Relaxed structures: Pnma CaTiO3(100) on P21/c La2Si2O7(011)

2 cells of CaTiO3(100) on 1 of La2Si2O7(011), with [001] along [100]; the film is strained by +3.6% and +1.1% in the plane and −1.6% along its normal. The learned potential PET-MAD placed the film on the substrate, for up to three pairs of terminations. DFT then relaxed up to 6 Å on each side of the interface, with the rest of the substrate held and the rest of the film rigid, and the same atoms of each slab alone.

The interface (28 Ca, 24 La, 168 O, 24 Si and 28 Ti atoms), relaxed in r2SCAN+rVV10:
272
Lattice="5.4243 0 0 -0.0936 15.7818 0 0 0 53.76" pbc="T T F"
La 4.159 8.813 6.633
La 4.361 2.788 6.839
O 2.598 10.458 6.85
O 1.254 2.454 7.066
O -0.059 10.707 7.209
O 0.51 7.665 7.292
O 4.003 0.796 7.452
La 3.93 12.674 7.842
Si 1.398 10.665 7.943
O 2.923 4.249 8.037
O 0.158 4.462 8.109
Si 1.486 3.535 8.242
O 3.037 7.548 8.157
O 5.3 14.545 8.517
Si 1.482 7.847 8.583
O 1.75 12.05 8.675
Si 4.056 15.571 8.699
O 2.789 14.564 8.832
O 1.398 9.43 9.013
La 4.201 5.778 9.484
O 1.453 2.929 9.784
O 0.997 6.945 9.817
O 4.534 12.316 9.929
O 4.272 0.711 10.047
La 1.281 13.653 10.423
O 3.96 10.018 11.003
Si 1.524 3.777 11.171
O 2.748 4.847 11.169
O 3.736 7.356 11.256
Si 4.138 11.605 11.316
O 0.158 4.639 11.45
Si 4.211 0.273 11.598
O -0.082 15.005 11.948
Si 3.972 8.756 11.993
O 2.79 12.223 11.982
O 2.753 15.262 12.024
La 1.401 6.818 12.148
O -0.044 11.924 12.313
O 1.871 2.879 12.462
O 4.497 1.539 12.553
O 5.337 8.669 12.888
O 2.748 8.839 13.096
La 4.075 3.812 13.287
La 1.358 0.878 13.447
La 4.066 13.662 13.72
La 1.349 10.728 13.88
O 2.677 5.701 14.071
O 0.087 5.87 14.278
O 0.927 13.001 14.614
O 3.553 11.661 14.705
O 0.044 2.616 14.854
La 4.023 7.722 15.019
O 2.578 15.059 15.143
O 2.634 2.317 15.185
Si 1.452 5.784 15.174
O -0.011 15.317 15.219
Si 1.214 14.267 15.568
O 5.299 9.881 15.676
Si 1.278 2.92 15.867
O 1.738 7.153 15.974
Si 3.943 10.743 15.97
O 2.71 9.691 16.079
O 1.448 4.509 16.175
La 4.108 0.986 16.659
O 1.217 13.835 17.131
O 0.888 2.108 17.202
O 4.537 7.585 17.245
O 4.113 11.64 17.316
La 1.317 8.707 17.788
O 3.976 5.184 18.271
O 2.715 0.002 18.367
O 3.686 2.54 18.473
Si 1.388 14.732 18.477
Si 4.147 6.773 18.58
O 0.031 15.594 18.771
Si 4.117 11.208 18.879
O 5.342 10.158 19.228
Si 3.973 3.909 19.273
O 2.79 7.377 19.262
O 2.753 10.415 19.304
La 1.401 1.971 19.428
O 5.38 7.077 19.593
O 1.778 13.814 19.742
O 4.404 12.474 19.833
O 5.337 3.823 20.169
O 2.748 3.993 20.376
La 3.982 14.747 20.567
La 1.264 11.813 20.727
La 4.066 8.816 21
La 1.349 5.881 21.16
O 2.677 0.854 21.351
O 0.087 1.024 21.558
O 0.927 8.154 21.894
O 3.553 6.814 21.985
O -0.049 13.551 22.134
La 4.023 2.875 22.299
Si 1.448 0.939 22.438
O 2.578 10.213 22.423
O -0.002 10.479 22.477
O 2.458 13.217 22.639
Si 1.211 9.418 22.831
O 5.293 5.104 23.028
O 1.735 2.336 23.167
Si 1.097 13.872 23.247
O 2.741 4.827 23.264
Si 3.915 5.956 23.304
O 1.326 15.495 23.508
La 3.991 11.817 24.002
O 1.141 8.858 24.335
O 4.582 2.549 24.585
O 0.544 13.276 24.642
O 3.905 6.796 24.709
La 1.26 3.979 24.892
O 2.491 10.845 25.479
Si 1.307 9.74 25.688
O 4.101 0.27 25.828
O 3.226 13.48 25.808
Si 3.987 1.96 25.948
O 0.004 10.714 25.906
O 2.447 2.289 26.224
O 0.001 5.356 26.206
Si 4.007 6.102 26.227
O 2.685 5.195 26.377
La 1.248 12.474 26.739
Si 3.787 14.657 26.715
La 1.139 0.521 26.819
O 1.638 8.778 26.903
O 4.967 2.296 27.186
O 5.216 14.335 27.4
La 1.325 6.742 27.635
O 4.054 6.986 27.601
O 2.767 14.997 27.939
O 0.658 0.71 29.134
O 0.522 4.71 29.196
O 0.625 12.33 29.171
Ca 4.765 2.662 29.428
O 0.401 8.607 29.366
Ca 4.829 14.462 29.747
Ca 4.477 6.66 29.928
O 2.369 2.67 30.032
O 2.116 6.663 30.134
O 2.37 10.535 30.215
Ca 4.691 10.521 30.247
Ti 1.9 4.476 30.307
Ti 1.855 8.677 30.344
Ti 1.98 0.63 30.372
Ti 1.891 12.476 30.433
O 1.729 14.464 30.569
O 3.855 0.527 31.024
O 3.79 12.689 31.042
O 3.747 4.783 31.143
O 3.761 8.458 31.212
O 1.046 0.923 31.869
O 1.008 4.429 31.871
O 1.002 8.756 31.936
O 0.94 12.223 31.917
Ti 4.648 0.666 32.738
Ti 4.619 4.52 32.767
Ca 1.917 6.565 32.753
Ti 4.642 8.492 32.83
O 4.339 10.592 32.798
Ti 4.567 12.475 32.803
O 4.374 2.648 32.852
O 5.004 6.618 32.916
Ca 1.76 14.499 32.915
O 4.896 14.518 32.897
Ca 1.94 2.661 33.115
Ca 1.95 10.492 33.11
O 3.134 0.433 33.89
O 3.117 4.894 33.908
O 3.08 8.3 33.93
O 3.035 12.776 33.898
O 0.443 0.908 34.402
O 0.422 4.364 34.415
O 0.334 12.323 34.429
O 0.368 8.851 34.451
Ca 4.643 6.602 35.328
Ca 4.596 14.493 35.328
O 2.35 2.655 35.424
O 2.303 10.546 35.424
Ti 1.992 0.679 35.509
Ti 1.969 4.627 35.508
Ti 1.945 8.57 35.509
Ti 1.922 12.518 35.508
O 1.586 6.599 35.592
O 1.539 14.49 35.592
Ca 4.718 2.651 35.688
Ca 4.671 10.542 35.688
O 3.582 0.404 36.613
O 3.555 4.906 36.615
O 3.535 8.295 36.613
O 3.508 12.797 36.615
O 0.868 0.959 37.081
O 0.845 4.35 37.08
O 0.821 8.85 37.081
O 0.799 12.241 37.08
Ca 1.982 6.596 38.008
Ca 1.936 14.487 38.008
O 4.321 2.654 38.103
O 4.274 10.545 38.103
Ti 4.704 0.682 38.188
Ti 4.68 4.625 38.187
Ti 4.657 8.573 38.188
Ti 4.633 12.516 38.187
O 5.039 6.6 38.271
O 4.992 14.491 38.271
Ca 1.954 2.657 38.368
Ca 1.907 10.548 38.368
O 3.114 0.404 39.294
O 3.089 4.904 39.294
O 3.067 8.295 39.294
O 3.042 12.795 39.294
O 0.4 0.959 39.76
O 0.378 4.35 39.758
O 0.354 8.85 39.76
O 0.331 12.24 39.758
Ca 4.643 6.602 40.686
Ca 4.596 14.493 40.686
O 2.35 2.655 40.782
O 2.303 10.546 40.782
Ti 1.992 0.679 40.867
Ti 1.969 4.627 40.866
O 1.586 6.599 40.95
Ti 1.945 8.57 40.867
Ti 1.922 12.518 40.866
O 1.539 14.49 40.95
Ca 4.718 2.651 41.046
Ca 4.671 10.542 41.046
O 3.582 0.404 41.971
O 3.555 4.906 41.973
O 3.535 8.295 41.971
O 3.508 12.797 41.973
O 0.864 0.963 42.447
O 0.817 8.854 42.447
O 0.853 4.354 42.456
O 0.806 12.245 42.456
Ca 2.014 6.579 43.288
Ca 1.967 14.47 43.288
O 4.356 2.68 43.494
O 4.31 10.571 43.494
Ti 4.791 0.604 43.589
Ti 4.743 4.563 43.59
O 5.026 6.618 43.628
Ti 4.744 8.495 43.589
Ti 4.696 12.454 43.59
O 4.979 14.509 43.628
Ca 2.015 2.638 43.662
Ca 1.968 10.529 43.662
O 3.004 0.436 44.52
O 2.985 4.878 44.533
O 2.957 8.327 44.52
O 2.938 12.768 44.533
O 0.233 0.874 45.218
O 0.208 4.444 45.22
O 0.186 8.765 45.218
O 0.162 12.335 45.22
Ti 2.156 0.589 46.115
O 2.103 2.658 46.065
Ti 2.138 4.686 46.124
Ca 4.707 6.582 46.142
Ti 2.109 8.48 46.115
O 2.057 10.549 46.065
Ti 2.091 12.577 46.124
Ca 4.661 14.473 46.142
Ca 4.511 2.643 46.317
O 1.582 6.597 46.315
Ca 4.464 10.534 46.317
O 1.535 14.488 46.315
O 3.582 0.587 47.127
O 3.561 4.72 47.14
O 3.535 8.478 47.127
O 3.514 12.611 47.14

The strained slab of Pnma CaTiO3(100) alone (28 Ca, 84 O and 28 Ti atoms), relaxed in r2SCAN+rVV10:
140
Lattice="5.4243 0 0 -0.0936 15.7818 0 0 0 32" pbc="T T F"
O 0.4 4.535 7.048
O 0.351 12.425 7.048
O 0.422 0.769 7.058
O 0.377 8.659 7.059
O 2.372 2.655 7.883
Ca 4.871 6.608 7.899
O 2.325 10.547 7.884
Ca 4.824 14.499 7.896
Ti 1.844 0.771 8.075
Ca 4.679 2.667 8.059
Ti 1.817 4.565 8.07
O 1.851 6.594 8.142
Ti 1.798 8.662 8.077
Ca 4.632 10.557 8.06
Ti 1.769 12.456 8.068
O 1.803 14.485 8.137
O 3.764 0.502 8.963
O 3.742 4.792 8.959
O 3.718 8.396 8.962
O 3.694 12.686 8.961
O 0.986 0.934 9.664
O 0.958 4.368 9.653
O 0.939 8.826 9.665
O 0.91 12.26 9.652
Ca 1.919 6.616 10.54
Ca 1.875 14.507 10.536
Ti 4.623 0.75 10.605
O 4.353 2.638 10.584
Ti 4.62 4.68 10.601
Ti 4.575 8.642 10.605
O 4.306 10.529 10.584
Ti 4.574 12.573 10.601
O 5.008 6.576 10.666
O 4.963 14.468 10.668
Ca 1.937 2.673 10.9
Ca 1.89 10.566 10.899
O 3.124 0.399 11.726
O 3.09 4.905 11.718
O 3.077 8.29 11.726
O 3.044 12.797 11.719
O 0.411 0.935 12.226
O 0.391 4.36 12.223
O 0.364 8.824 12.226
O 0.345 12.25 12.222
Ca 4.627 6.606 13.134
Ca 4.581 14.497 13.134
O 2.335 2.658 13.23
O 2.288 10.549 13.23
Ti 1.976 0.683 13.315
Ti 1.953 4.631 13.314
Ti 1.929 8.574 13.315
Ti 1.907 12.522 13.314
O 1.57 6.603 13.397
O 1.524 14.494 13.397
Ca 4.702 2.654 13.493
Ca 4.655 10.545 13.493
O 3.567 0.407 14.419
O 3.54 4.91 14.421
O 3.52 8.298 14.419
O 3.493 12.8 14.421
O 0.853 0.962 14.887
O 0.83 4.353 14.886
O 0.806 8.853 14.887
O 0.783 12.244 14.886
Ca 1.967 6.6 15.814
Ca 1.92 14.491 15.814
O 4.306 2.657 15.909
O 4.259 10.548 15.909
Ti 4.689 0.685 15.994
Ti 4.665 4.629 15.992
Ti 4.642 8.576 15.994
Ti 4.618 12.52 15.992
O 5.023 6.604 16.077
O 4.976 14.495 16.077
Ca 1.938 2.66 16.174
Ca 1.892 10.551 16.174
O 3.099 0.407 17.099
O 3.073 4.908 17.1
O 3.052 8.298 17.099
O 3.027 12.799 17.1
O 0.385 0.962 17.565
O 0.363 4.353 17.564
O 0.338 8.853 17.565
O 0.316 12.244 17.564
Ca 4.627 6.606 18.492
Ca 4.581 14.497 18.492
O 2.335 2.658 18.588
O 2.288 10.549 18.588
Ti 1.976 0.683 18.673
Ti 1.953 4.631 18.672
Ti 1.929 8.574 18.673
Ti 1.907 12.522 18.672
O 1.57 6.603 18.755
O 1.524 14.494 18.755
Ca 4.702 2.654 18.852
Ca 4.655 10.545 18.852
O 3.567 0.407 19.777
O 3.54 4.91 19.779
O 3.52 8.298 19.777
O 3.493 12.8 19.779
O 0.849 0.967 20.253
O 0.837 4.357 20.262
O 0.802 8.858 20.253
O 0.79 12.248 20.262
Ca 1.999 6.582 21.094
Ca 1.952 14.473 21.094
O 4.341 2.683 21.3
O 4.294 10.574 21.3
Ti 4.775 0.608 21.394
Ti 4.727 4.567 21.396
O 5.011 6.622 21.434
Ti 4.729 8.498 21.394
Ti 4.681 12.458 21.396
O 4.964 14.513 21.434
Ca 1.999 2.642 21.468
Ca 1.952 10.532 21.468
O 2.989 0.439 22.326
O 2.97 4.881 22.339
O 2.942 8.33 22.326
O 2.923 12.772 22.339
O 0.217 0.877 23.024
O 0.193 4.447 23.026
O 0.17 8.768 23.024
O 0.146 12.338 23.026
Ti 2.141 0.593 23.921
O 2.088 2.662 23.871
Ti 2.123 4.69 23.93
Ca 4.692 6.585 23.948
Ti 2.094 8.484 23.921
O 2.041 10.553 23.871
Ti 2.076 12.581 23.93
Ca 4.645 14.476 23.948
Ca 4.495 2.646 24.123
O 1.566 6.6 24.121
Ca 4.449 10.537 24.123
O 1.52 14.491 24.121
O 3.567 0.591 24.933
O 3.545 4.724 24.946
O 3.52 8.482 24.933
O 3.499 12.614 24.946
